Relaxed surfaces of Cu4Al3 (R-3)

Miller indices refer to the conventional cell with roughly a = 11.1 Å, c = 5.1 Å. A slab's termination, or an adsorbate's site, needn't be the most stable one. Unless it was free, the lattice is the bulk crystal's, which may come from another functional.

A (14-50) slab (30 Al and 40 Cu atoms), relaxed in r2SCAN:
70
Lattice="5.0807 0 0 1.6936 16.7669 0 0 0 22.5346" pbc="T T F"
Al 1.644 2.381 6.945
Al 3.341 4.847 6.95
Cu 0.774 4.727 7.032
Al 1.79 9.63 6.971
Al 3.484 12.012 7.045
Al 6.749 16.746 6.994
Cu 2.513 0.005 7.15
Cu 4.181 2.386 7.108
Cu 2.426 7.188 7.083
Cu 4.362 9.654 7.149
Cu 6.06 12.075 7.144
Al 5.096 14.391 7.067
Cu 2.53 14.335 7.207
Cu 4.968 7.132 7.295
Al 1.517 5.984 9.04
Cu 0.809 1.195 9.13
Cu 2.507 3.61 9.111
Al 3.435 8.348 9.056
Al 3.332 1.222 9.21
Al 5.058 3.555 9.154
Cu 0.912 8.498 9.174
Cu 2.657 10.771 9.171
Al 5.218 10.917 9.157
Cu 4.247 13.228 9.225
Al 3.361 15.558 9.215
Cu 5.91 15.611 9.222
Cu 4.04 5.861 9.254
Cu 1.707 13.189 9.392
Cu 2.416 7.097 11.111
Cu 4.314 9.656 11.118
Cu 0.727 4.833 11.217
Al 4.961 7.221 11.229
Al 0.132 0.098 11.256
Cu 1.694 2.395 11.267
Cu 4.234 2.395 11.267
Al 3.255 4.693 11.278
Al 1.779 9.552 11.284
Al 3.302 12.006 11.251
Al 5.201 14.337 11.306
Cu 4.354 16.725 11.318
Cu 5.848 11.901 11.416
Cu 2.665 14.46 11.424
Cu 3.373 8.368 13.143
Al 5.135 3.569 13.325
Cu 4.251 5.947 13.313
Al 1.72 6 13.32
Cu 5.914 8.33 13.309
Cu 6.122 15.696 13.281
Cu 0.88 1.181 13.424
Al 3.41 1.236 13.381
Cu 2.578 3.595 13.405
Al 4.943 10.64 13.377
Cu 2.423 10.787 13.364
Cu 4.169 13.06 13.36
Al 1.645 13.209 13.478
Al 3.564 15.573 13.495
Cu 5.193 14.425 15.239
Cu 2.55 7.222 15.327
Cu 4.287 2.404 15.427
Cu 0.874 4.785 15.385
Cu 4.101 9.482 15.39
Cu 5.799 11.904 15.386
Cu 2.613 0.063 15.502
Al 3.413 4.811 15.54
Al 5.066 7.167 15.467
Al 1.596 9.545 15.489
Cu 2.655 14.37 15.452
Al 1.743 2.41 15.59
Al 3.29 11.927 15.564
Al 1.74 16.711 15.585

A (14-50) slab with Al3Cu2 beyond the crystal's formula (36 Al and 46 Cu atoms), relaxed in r2SCAN:
82
Lattice="5.0807 0 0 1.6936 16.7669 0 0 0 24.6089" pbc="T T F"
Cu 5.665 11.953 6.947
Al 0.027 0.088 7.016
Al 3.226 4.833 7.003
Al 1.6 9.578 7.04
Cu 2.607 0.048 7.089
Al 1.619 2.426 7.055
Cu 4.149 2.44 7.076
Cu 0.653 4.779 7.077
Cu 2.588 7.277 7.114
Cu 4.141 9.707 7.07
Al 3.151 12.067 7.128
Al 5.208 14.37 7.083
Cu 5.117 7.311 7.365
Al 3.166 15.414 8.817
Cu 1.678 13.2 8.942
Al 1.547 6.044 9.027
Al 3.51 8.418 9.113
Al 5.132 10.865 9.077
Al 3.335 1.267 9.182
Al 5.042 3.557 9.155
Cu 4.068 5.894 9.221
Cu 4.224 13.204 9.239
Cu 5.762 15.602 9.216
Cu 0.814 1.185 9.318
Cu 2.485 3.649 9.252
Cu 2.583 10.772 9.321
Cu 0.993 8.538 9.385
Cu 4.08 16.625 11.03
Cu 2.463 7.139 11.117
Cu 6.014 11.997 11.136
Cu 2.541 14.361 11.078
Cu 0.807 4.805 11.192
Cu 4.434 9.649 11.205
Cu 4.293 2.406 11.26
Al 3.338 4.736 11.337
Al 4.992 7.185 11.273
Al 3.459 12.01 11.342
Al 5.087 14.339 11.311
Al 6.667 16.732 11.294
Cu 1.739 2.397 11.385
Al 1.897 9.614 11.452
Al 3.184 1.164 13.157
Cu 3.342 8.382 13.224
Al 5.169 3.594 13.336
Al 1.743 6.042 13.272
Cu 5.869 8.373 13.349
Al 5.188 10.813 13.314
Al 1.687 13.206 13.298
Al 3.315 15.536 13.267
Cu 0.646 1.129 13.404
Cu 4.273 5.974 13.417
Cu 2.617 3.64 13.492
Cu 4.233 13.184 13.53
Cu 5.841 15.549 13.473
Cu 2.694 10.92 13.579
Cu 4.088 2.24 15.224
Cu 2.497 0.007 15.288
Cu 4.266 9.594 15.291
Cu 1.013 4.885 15.388
Cu 2.596 7.13 15.357
Al 1.746 9.512 15.427
Cu 6.093 11.944 15.393
Cu 2.55 14.342 15.37
Al 1.571 2.361 15.496
Al 5.119 7.222 15.454
Al 6.722 16.68 15.532
Al 3.534 4.734 15.582
Cu 5.096 14.346 15.667
Al 3.609 12.131 15.792
Cu 5.044 3.468 17.244
Cu 0.94 1.072 17.539
Cu 2.492 3.501 17.495
Cu 4.427 6 17.532
Cu 0.932 8.338 17.533
Cu 2.473 10.731 17.52
Al 1.567 13.176 17.526
Al 3.623 15.478 17.481
Al 3.481 1.201 17.569
Al 1.855 5.946 17.606
Al 3.461 8.352 17.554
Al 5.054 10.691 17.593
Cu 6.19 15.593 17.662

A (14-50) slab with Al5 beyond the crystal's formula (38 Al and 44 Cu atoms), relaxed in r2SCAN:
82
Lattice="5.0807 0 0 1.6936 16.7669 0 0 0 26.6702" pbc="T T F"
Al 4.748 12.892 6.96
Al 3.429 0.908 7.177
Al 2.203 13 7.171
Al 3.562 15.416 7.151
Cu 0.874 0.88 7.344
Cu 6.104 15.329 7.308
Cu 4.596 2.573 8.778
Al 2.03 2.461 8.945
Al 3.548 4.849 9.002
Al 5.155 7.176 9.028
Al 1.73 9.541 9.037
Cu 5.944 11.862 9.034
Cu 4.236 9.483 9.149
Cu 1.011 4.82 9.16
Cu 2.613 7.18 9.164
Cu 3.419 11.971 9.225
Al 4.953 14.238 9.303
Cu 2.421 14.411 9.322
Al 4.936 0.04 9.383
Cu 4.106 16.687 9.399
Al 5.107 3.559 11.123
Al 5.011 10.744 11.132
Cu 1.116 1.305 11.161
Cu 3.629 1.311 11.207
Cu 2.578 3.667 11.178
Al 1.724 6.021 11.249
Cu 4.286 5.965 11.223
Cu 0.898 8.378 11.229
Al 1.652 13.042 11.248
Al 3.452 8.326 11.268
Cu 2.476 10.666 11.251
Cu 5.842 15.427 11.353
Al 3.333 15.519 11.367
Cu 4.182 13.12 11.452
Al 0.054 0.09 13.183
Al 1.897 2.454 13.247
Cu 2.634 0.043 13.289
Cu 0.909 4.765 13.309
Al 3.475 4.853 13.316
Cu 2.54 7.186 13.335
Cu 5.081 7.186 13.335
Cu 5.73 11.871 13.319
Cu 4.431 2.501 13.352
Al 1.606 9.518 13.354
Cu 4.171 9.607 13.361
Al 3.184 11.918 13.424
Cu 2.447 14.328 13.382
Al 5.027 14.282 13.487
Cu 0.899 1.252 15.218
Al 3.441 15.619 15.304
Cu 6.013 15.712 15.317
Al 3.429 1.33 15.422
Cu 2.604 3.706 15.419
Al 1.629 6.046 15.402
Cu 4.182 5.994 15.441
Al 3.357 8.351 15.422
Cu 5.876 8.407 15.447
Al 5.15 3.627 15.538
Cu 2.503 10.705 15.492
Al 5.055 10.812 15.548
Cu 1.451 13.06 15.463
Cu 3.965 13.067 15.509
Al 5.226 14.331 17.287
Cu 2.668 14.451 17.272
Cu 4.354 16.727 17.349
Al 0.127 0.134 17.367
Cu 1.661 2.401 17.445
Cu 0.845 4.889 17.521
Cu 2.468 7.192 17.506
Cu 4.07 9.551 17.51
Cu 4.217 2.509 17.636
Al 3.35 4.83 17.633
Al 5.006 7.196 17.642
Al 1.533 9.523 17.668
Al 3.05 11.911 17.725
Cu 5.566 11.799 17.892
Cu 4.206 13.491 19.326
Cu 5.751 15.81 19.363
Al 2.878 1.372 19.499
Al 1.651 13.464 19.493
Al 3.212 15.722 19.519
Al 0.333 1.479 19.71

A (14-50) slab with Al beyond the crystal's formula (34 Al and 44 Cu atoms), relaxed in r2SCAN:
78
Lattice="5.0807 0 0 1.6936 16.7669 0 0 0 26.6563" pbc="T T F"
Al 1.451 13.15 7.069
Al 4.982 10.88 7.166
Cu 3.974 13.123 7.232
Cu 2.444 10.928 7.332
Cu 3.795 9.302 8.778
Al 5.153 14.575 8.875
Al 0.17 0.169 8.985
Al 1.274 9.408 8.981
Cu 2.628 14.492 8.97
Al 1.833 2.573 9.141
Al 4.816 6.997 9.103
Cu 2.717 0.231 9.199
Cu 4.349 2.462 9.222
Cu 2.294 7.103 9.231
Cu 0.775 4.781 9.272
Al 3.455 11.914 9.307
Cu 5.96 11.992 9.345
Cu 3.315 4.771 9.526
Cu 6.05 15.63 11.032
Al 3.355 8.433 11.13
Cu 2.238 10.695 11.087
Al 1.869 13.272 11.15
Al 3.491 15.649 11.129
Cu 0.966 1.245 11.233
Cu 5.881 8.276 11.249
Cu 4.814 10.639 11.159
Cu 4.442 13.302 11.17
Al 3.52 1.219 11.315
Al 4.98 3.624 11.33
Al 1.704 5.911 11.315
Cu 4.249 6.067 11.478
Cu 2.428 3.499 11.567
Al 3.442 11.889 13.089
Al 1.593 9.595 13.198
Cu 5.974 12.026 13.17
Cu 2.799 14.358 13.196
Al 5.341 14.519 13.182
Cu 0 0 13.328
Cu 2.54 0 13.328
Cu 2.619 7.285 13.304
Cu 4.155 9.482 13.353
Al 1.433 2.247 13.475
Cu 3.975 2.409 13.46
Cu 0.8 4.741 13.486
Al 5.181 7.172 13.459
Al 3.332 4.878 13.568
Cu 4.347 13.268 15.089
Cu 2.525 10.7 15.178
Al 5.071 10.856 15.341
Al 1.794 13.143 15.326
Al 3.254 15.548 15.341
Cu 0.893 8.491 15.408
Cu 5.808 15.522 15.423
Al 3.283 1.118 15.527
Cu 2.332 3.465 15.486
Al 4.906 3.495 15.506
Cu 1.96 6.128 15.497
Al 3.419 8.334 15.527
Cu 0.724 1.137 15.624
Cu 4.536 6.071 15.569
Cu 3.459 11.996 17.131
Cu 0.815 4.775 17.312
Al 3.319 4.853 17.349
Cu 4.48 9.664 17.426
Cu 5.999 11.986 17.384
Cu 2.425 14.305 17.434
Al 4.941 14.194 17.516
Cu 4.057 16.536 17.457
Al 1.958 9.77 17.553
Cu 4.146 2.275 17.686
Al 5.5 7.359 17.675
Al 6.604 16.597 17.671
Al 1.621 2.192 17.781
Cu 2.98 7.464 17.878
Cu 4.33 5.839 19.325
Cu 2.8 3.644 19.425
Al 1.792 5.887 19.491
Al 5.323 3.617 19.587

A (14-50) slab with Al2 beyond the crystal's formula (32 Al and 40 Cu atoms), relaxed in r2SCAN:
72
Lattice="5.0807 0 0 1.6936 16.7669 0 0 0 26.5021" pbc="T T F"
Al 5.418 7.13 7.624
Al 3.298 1.171 8.887
Al 4.945 3.598 8.922
Cu 3.822 5.843 8.902
Al 3.558 8.553 8.906
Cu 0.754 1.198 9.042
Cu 2.398 3.471 8.967
Al 3.314 15.576 8.971
Al 5.194 10.974 9.095
Al 1.695 13.258 9.066
Cu 5.847 15.593 9.134
Cu 1.399 5.749 9.24
Cu 1.128 8.742 9.216
Cu 2.694 10.96 9.205
Cu 4.199 13.223 9.213
Al 5.051 7.087 10.865
Al 3.1 4.753 11.006
Cu 2.533 7.308 11.042
Cu 2.502 0.014 11.087
Al 1.603 2.339 11.113
Cu 4.122 2.392 11.093
Cu 4.481 9.574 11.136
Al 5.021 0.028 11.182
Cu 0.54 4.604 11.25
Cu 2.54 14.42 11.242
Al 5.072 14.38 11.243
Al 1.966 9.83 11.27
Cu 6.039 12.101 11.293
Cu 3.499 12.009 11.456
Cu 4.065 5.899 13.009
Cu 0.871 8.379 12.961
Al 1.521 5.983 13.128
Cu 2.355 3.599 13.173
Al 3.43 8.355 13.22
Al 3.581 15.699 13.233
Cu 0.847 1.198 13.251
Cu 3.387 1.198 13.251
Al 4.886 3.463 13.269
Al 5.038 10.807 13.282
Cu 6.112 15.564 13.33
Al 1.867 13.179 13.374
Cu 2.516 10.783 13.541
Cu 4.403 13.263 13.493
Cu 4.968 7.153 15.047
Cu 2.429 7.061 15.209
Al 1.421 9.332 15.232
Al 1.753 2.368 15.32
Cu 0.847 4.742 15.26
Al 3.395 4.782 15.259
Cu 2.847 14.558 15.252
Cu 2.652 0.003 15.409
Al 0.091 0.056 15.389
Cu 4.273 2.381 15.415
Cu 3.987 9.588 15.366
Cu 5.935 11.854 15.46
Al 5.368 14.41 15.496
Al 3.417 12.075 15.637
Cu 4.268 5.939 17.289
Cu 5.774 8.202 17.297
Cu 2.259 10.42 17.286
Cu 1.988 13.413 17.262
Cu 2.621 3.569 17.368
Al 1.693 5.904 17.436
Al 3.274 8.188 17.408
Cu 0.939 1.198 17.46
Al 5.154 3.586 17.531
Cu 6.07 15.691 17.536
Al 3.476 1.225 17.615
Al 4.91 10.609 17.596
Cu 4.646 13.319 17.6
Al 3.523 15.564 17.58
Al 3.05 12.032 18.878

A (14-50) slab with Al2Cu4 beyond the crystal's formula (32 Al and 44 Cu atoms), relaxed in r2SCAN:
76
Lattice="5.0807 0 0 1.6936 16.7669 0 0 0 24.6089" pbc="T T F"
Al 3.355 4.934 6.995
Al 1.738 2.594 7.084
Cu 0.78 4.884 7.138
Cu 2.607 7.277 7.116
Al 1.586 9.523 7.096
Cu 4.282 2.646 7.243
Cu 4.149 9.602 7.171
Cu 5.747 11.836 7.297
Al 3.181 11.922 7.328
Cu 5.132 7.29 7.379
Cu 0.55 0.981 8.715
Al 3.117 1.1 8.912
Cu 4.449 13.301 8.954
Al 1.696 6.062 9.109
Al 3.272 15.454 9.05
Cu 5.841 15.543 9.133
Al 5.294 3.549 9.238
Cu 2.738 3.688 9.23
Al 3.455 8.358 9.195
Cu 1.855 13.171 9.228
Cu 4.243 5.907 9.277
Al 4.978 10.808 9.287
Cu 0.917 8.482 9.424
Cu 2.401 10.636 9.374
Cu 4.095 2.356 11.043
Al 0.046 0.083 11.063
Cu 1.585 2.346 11.125
Cu 0.839 4.908 11.242
Al 3.325 12.076 11.153
Al 5.114 14.318 11.164
Cu 4.245 16.683 11.192
Al 3.36 4.78 11.297
Cu 2.498 7.199 11.274
Al 5.022 7.269 11.421
Cu 4.209 9.652 11.362
Cu 5.869 11.923 11.401
Cu 2.558 14.466 11.354
Al 1.703 9.564 11.496
Al 3.378 1.215 13.113
Cu 0.872 1.127 13.247
Al 5.139 3.51 13.188
Cu 5.986 15.623 13.208
Cu 2.583 3.58 13.335
Al 1.72 5.999 13.312
Cu 4.216 13.08 13.255
Cu 4.241 5.871 13.367
Cu 2.529 10.863 13.417
Al 1.661 13.228 13.444
Cu 3.495 8.432 13.484
Al 5.035 10.696 13.546
Al 3.449 15.469 13.456
Cu 0.985 8.423 13.566
Cu 2.679 0.143 15.235
Cu 4.164 2.296 15.185
Cu 0.837 4.872 15.332
Al 1.796 16.738 15.322
Al 1.626 2.421 15.414
Cu 2.343 7.091 15.379
Al 4.867 7.229 15.371
Cu 4.919 14.375 15.381
Al 3.385 4.716 15.5
Cu 6.014 12.003 15.476
Al 3.503 12.091 15.559
Al 1.963 9.679 15.697
Cu 2.325 14.245 15.654
Cu 4.531 9.798 15.894
Cu 5.029 3.489 17.23
Al 3.594 15.624 17.281
Cu 6.108 15.71 17.312
Cu 0.931 1.177 17.438
Cu 5.88 8.133 17.366
Al 3.495 1.256 17.513
Cu 2.474 3.502 17.493
Cu 4.3 5.895 17.471
Al 3.342 8.185 17.525
Al 1.726 5.844 17.614

A (14-50) slab with Al7Cu2 beyond the crystal's formula (34 Al and 38 Cu atoms), relaxed in r2SCAN:
72
Lattice="5.0807 0 0 1.6936 16.7669 0 0 0 26.516" pbc="T T F"
Al 5.771 12.352 7.229
Al 3.209 12.274 7.255
Al 4.615 10.537 8.826
Cu 2.048 10.614 8.858
Cu 4.436 13.49 9.046
Al 3.281 15.692 8.983
Cu 0.567 1.224 9.058
Al 5.22 3.607 9.146
Al 1.67 5.962 9.078
Al 3.177 8.271 9.107
Cu 5.834 15.803 9.101
Al 3.127 1.396 9.154
Cu 4.242 5.985 9.184
Cu 1.885 13.442 9.17
Cu 5.738 8.301 9.251
Cu 5.754 11.848 10.782
Al 3.238 12.018 10.901
Al 3.146 4.635 11.013
Al 5.299 14.363 11.115
Al 0.083 0.08 11.176
Cu 1.729 2.383 11.168
Cu 4.291 2.452 11.238
Al 1.756 9.552 11.215
Cu 4.275 9.659 11.195
Cu 4.299 16.666 11.211
Cu 0.648 4.814 11.294
Al 4.869 7.199 11.303
Cu 2.772 14.494 11.25
Cu 2.33 7.084 11.354
Al 5.241 10.844 13.134
Al 1.68 13.163 13.128
Cu 4.203 13.15 13.144
Al 3.309 1.204 13.17
Cu 6 15.571 13.195
Cu 0.774 1.196 13.321
Cu 4.028 5.881 13.251
Cu 0.847 8.383 13.258
Cu 3.387 8.383 13.258
Cu 2.746 10.886 13.265
Al 3.465 15.563 13.346
Cu 2.571 3.617 13.372
Al 5.094 3.604 13.388
Al 1.533 5.923 13.382
Al 1.906 9.567 15.213
Cu 4.445 9.682 15.162
Cu 6.126 11.952 15.222
Cu 2.475 0.101 15.305
Cu 4.002 2.273 15.266
Cu 2.499 7.108 15.321
Al 5.018 7.215 15.301
Cu 2.484 14.315 15.278
Cu 5.045 14.383 15.348
Al 6.691 16.687 15.34
Al 1.475 2.404 15.401
Al 3.628 12.132 15.503
Al 3.537 4.749 15.615
Cu 1.02 4.919 15.734
Cu 4.89 3.325 17.346
Cu 1.036 8.466 17.265
Cu 2.532 10.782 17.332
Cu 0.94 0.963 17.416
Al 3.597 8.496 17.409
Al 5.104 10.805 17.438
Al 1.554 13.159 17.37
Al 3.647 15.371 17.362
Al 3.493 1.075 17.533
Cu 2.338 3.276 17.47
Cu 6.208 15.542 17.458
Al 2.16 6.23 17.69
Cu 4.726 6.152 17.658
Al 1.004 4.415 19.287
Al 3.566 4.493 19.261

A (14-50) slab with Al6 beyond the crystal's formula (36 Al and 40 Cu atoms), relaxed in r2SCAN:
76
Lattice="5.0807 0 0 1.6936 16.7669 0 0 0 26.5722" pbc="T T F"
Al 2.474 10.974 7.061
Al 3.27 8.4 7.187
Al 4.986 10.812 7.22
Al 0.109 0.03 9.009
Al 4.906 7.064 8.957
Al 1.546 9.39 9.042
Cu 6.266 12.107 8.951
Al 5.222 14.411 8.961
Cu 2.677 0.055 9.114
Al 1.708 2.354 9.123
Al 3.289 4.62 9.091
Cu 2.333 6.937 9.087
Cu 3.708 12.157 9.08
Cu 2.714 14.506 9.075
Cu 4.234 2.315 9.243
Cu 4.134 9.559 9.239
Cu 0.739 4.694 9.263
Al 5.113 10.914 11.001
Al 1.913 13.199 11.03
Cu 2.561 10.73 11.068
Cu 0.818 1.205 11.249
Cu 4.086 5.915 11.198
Al 3.268 8.275 11.161
Cu 5.779 8.372 11.157
Cu 4.442 13.345 11.214
Cu 6.085 15.556 11.151
Al 3.558 15.706 11.16
Al 4.956 3.513 11.329
Cu 2.426 3.569 11.341
Al 1.534 5.952 11.31
Cu 3.359 1.178 11.392
Cu 4.247 9.631 13.119
Cu 5.986 11.974 13.069
Cu 2.663 14.426 13.125
Al 1.688 9.555 13.189
Al 3.433 12.025 13.184
Cu 2.54 7.186 13.286
Cu 5.081 7.186 13.286
Al 5.205 14.386 13.316
Al 6.65 16.753 13.256
Al 1.647 2.347 13.388
Al 3.393 4.817 13.383
Cu 4.112 16.712 13.447
Cu 4.176 2.398 13.503
Cu 0.834 4.74 13.453
Cu 2.655 10.802 15.231
Al 5.205 10.859 15.243
Cu 1.721 13.194 15.181
Al 3.547 8.42 15.262
Cu 4.263 13.167 15.323
Cu 0.639 1.027 15.358
Cu 4.382 6 15.415
Al 1.813 6.096 15.411
Cu 0.995 8.457 15.374
Al 3.216 15.433 15.412
Cu 5.77 15.582 15.421
Al 3.168 1.173 15.543
Cu 2.52 3.641 15.504
Al 5.048 3.458 15.571
Cu 0.946 4.813 17.333
Cu 4.342 9.678 17.31
Cu 5.928 12.056 17.329
Al 3.373 12.018 17.449
Cu 1.373 2.215 17.492
Al 3.535 4.982 17.53
Cu 2.747 7.434 17.486
Al 1.791 9.751 17.481
Cu 2.403 14.317 17.458
Cu 4.06 16.633 17.497
Cu 3.895 2.264 17.621
Al 5.256 7.308 17.615
Al 4.971 14.341 17.563
Al 6.633 16.728 17.612
Al 5.175 3.559 19.352
Al 1.811 5.971 19.385
Al 2.606 3.397 19.511

A (14-50) slab with Al7Cu2 beyond the crystal's formula (34 Al and 38 Cu atoms), relaxed in r2SCAN:
72
Lattice="5.0807 0 0 1.6936 16.7669 0 0 0 24.5959" pbc="T T F"
Al 1.873 9.483 7.003
Cu 2.914 7.241 7.075
Al 1.66 2.395 7.198
Al 2.192 4.924 7.152
Al 5.461 7.119 7.156
Cu 4.412 9.46 7.242
Al 3.389 11.762 7.15
Cu 5.915 11.681 7.323
Cu 4.553 13.389 8.69
Cu 4.1 5.804 8.798
Al 3.32 1.162 9.01
Al 1.961 13.215 9.033
Cu 0.722 1.068 9.058
Al 5.18 3.592 9.066
Al 3.424 15.554 9.088
Al 3.342 8.316 9.24
Cu 5.902 8.597 9.248
Cu 5.965 15.558 9.17
Cu 2.658 3.62 9.251
Cu 1.61 6.13 9.325
Cu 2.369 10.714 9.331
Al 4.891 10.9 9.385
Al 3.482 4.862 11.114
Al 5.124 7.122 11.104
Al 5 14.284 11.134
Al 5.006 0.005 11.228
Al 1.674 2.309 11.24
Cu 4.189 2.388 11.173
Cu 3.522 12.037 11.24
Cu 4.17 16.702 11.245
Cu 0.969 4.748 11.313
Cu 6.097 12.06 11.264
Cu 2.484 14.42 11.326
Cu 2.575 7.202 11.415
Cu 4.204 9.479 11.366
Al 1.695 9.618 11.368
Al 5.079 3.556 13.228
Cu 2.57 3.695 13.23
Cu 4.199 5.972 13.181
Cu 0.677 1.114 13.332
Cu 5.805 8.426 13.282
Cu 5.984 15.52 13.27
Cu 3.252 1.137 13.356
Cu 2.586 10.786 13.423
Al 5.1 10.865 13.356
Al 1.768 13.169 13.368
Cu 4.297 13.239 13.351
Al 1.65 6.052 13.492
Al 3.292 8.312 13.482
Al 3.468 15.657 13.462
Al 1.883 2.274 15.211
Cu 4.405 2.46 15.265
Cu 0.872 4.577 15.347
Cu 5.164 7.044 15.271
Cu 4.116 9.554 15.345
Al 3.433 4.858 15.356
Cu 2.503 14.383 15.426
Al 1.594 9.582 15.53
Cu 6.052 12.106 15.538
Al 5.044 14.387 15.508
Al 3.454 12.012 15.586
Al 6.507 16.726 15.563
Cu 2.675 7.37 15.798
Cu 3.915 16.551 15.906
Cu 0.859 1.493 17.273
Al 3.386 1.412 17.446
Cu 2.362 3.714 17.354
Al 1.313 6.055 17.44
Al 4.582 8.25 17.444
Al 5.115 10.779 17.398
Cu 3.861 5.933 17.521
Al 4.901 3.69 17.593

A (14-50) slab with Al10Cu2 beyond the crystal's formula (40 Al and 42 Cu atoms), relaxed in r2SCAN:
82
Lattice="5.0807 0 0 1.6936 16.7669 0 0 0 26.6702" pbc="T T F"
Al 4.175 13.021 7.118
Cu 0.938 1.168 7.179
Al 3.476 1.19 7.179
Al 5.062 3.431 7.241
Al 3.465 15.629 7.24
Al 1.669 13.054 7.303
Al 3.462 4.876 8.864
Al 1.805 2.597 9.017
Cu 0.956 4.998 9.013
Al 5.086 7.319 8.982
Cu 2.533 7.25 9.137
Cu 4.065 9.546 9.081
Al 1.557 9.634 9.082
Cu 5.455 11.875 9.053
Cu 2.958 11.835 9.206
Al 5.129 14.497 9.182
Al 1.726 16.731 9.16
Cu 2.585 14.379 9.308
Cu 2.628 0.169 9.385
Cu 4.232 2.317 9.433
Cu 4.24 6.008 11.034
Cu 0.992 1.322 11.138
Al 4.825 10.726 11.142
Cu 2.676 3.678 11.168
Al 5.205 3.673 11.233
Al 1.679 6.049 11.234
Al 3.35 8.343 11.231
Al 1.562 13.03 11.151
Cu 4.105 13.184 11.201
Cu 5.876 8.399 11.266
Cu 5.99 15.53 11.326
Al 3.468 15.678 11.316
Cu 2.3 10.631 11.398
Cu 3.521 1.22 11.539
Al 3.597 4.929 13.226
Cu 5.695 11.814 13.217
Cu 2.468 14.424 13.197
Al 0.064 0.124 13.303
Al 1.917 2.391 13.294
Cu 2.54 7.186 13.335
Cu 5.081 7.186 13.335
Cu 4.031 9.593 13.308
Cu 1.05 4.779 13.362
Al 1.483 9.443 13.444
Al 3.164 11.98 13.377
Al 5.017 14.248 13.368
Cu 4.467 2.558 13.453
Cu 4.306 16.714 13.473
Cu 1.559 13.151 15.132
Cu 2.781 3.741 15.272
Cu 5.865 15.609 15.345
Al 1.731 6.029 15.439
Cu 4.285 5.973 15.404
Al 3.401 8.323 15.437
Al 4.957 10.698 15.437
Al 3.307 15.461 15.354
Cu 0.975 1.188 15.469
Al 3.518 1.341 15.519
Al 5.336 3.646 15.528
Cu 2.404 10.694 15.502
Cu 4.088 13.049 15.532
Cu 5.921 8.364 15.637
Cu 5.929 12.054 17.237
Cu 2.453 14.203 17.285
Cu 4.19 16.76 17.362
Cu 2.123 2.536 17.465
Cu 2.547 7.122 17.534
Al 5.049 14.407 17.51
Al 6.726 16.641 17.488
Cu 4.706 2.497 17.617
Al 3.524 4.737 17.588
Cu 1.016 4.825 17.589
Al 5.075 7.053 17.688
Cu 4.125 9.374 17.657
Al 3.276 11.775 17.653
Al 1.619 9.496 17.806
Al 3.412 1.317 19.367
Al 5.1 10.941 19.429
Al 3.31 15.509 19.43
Al 1.604 13.182 19.492
Cu 4.143 13.203 19.491
Al 0.906 1.351 19.553
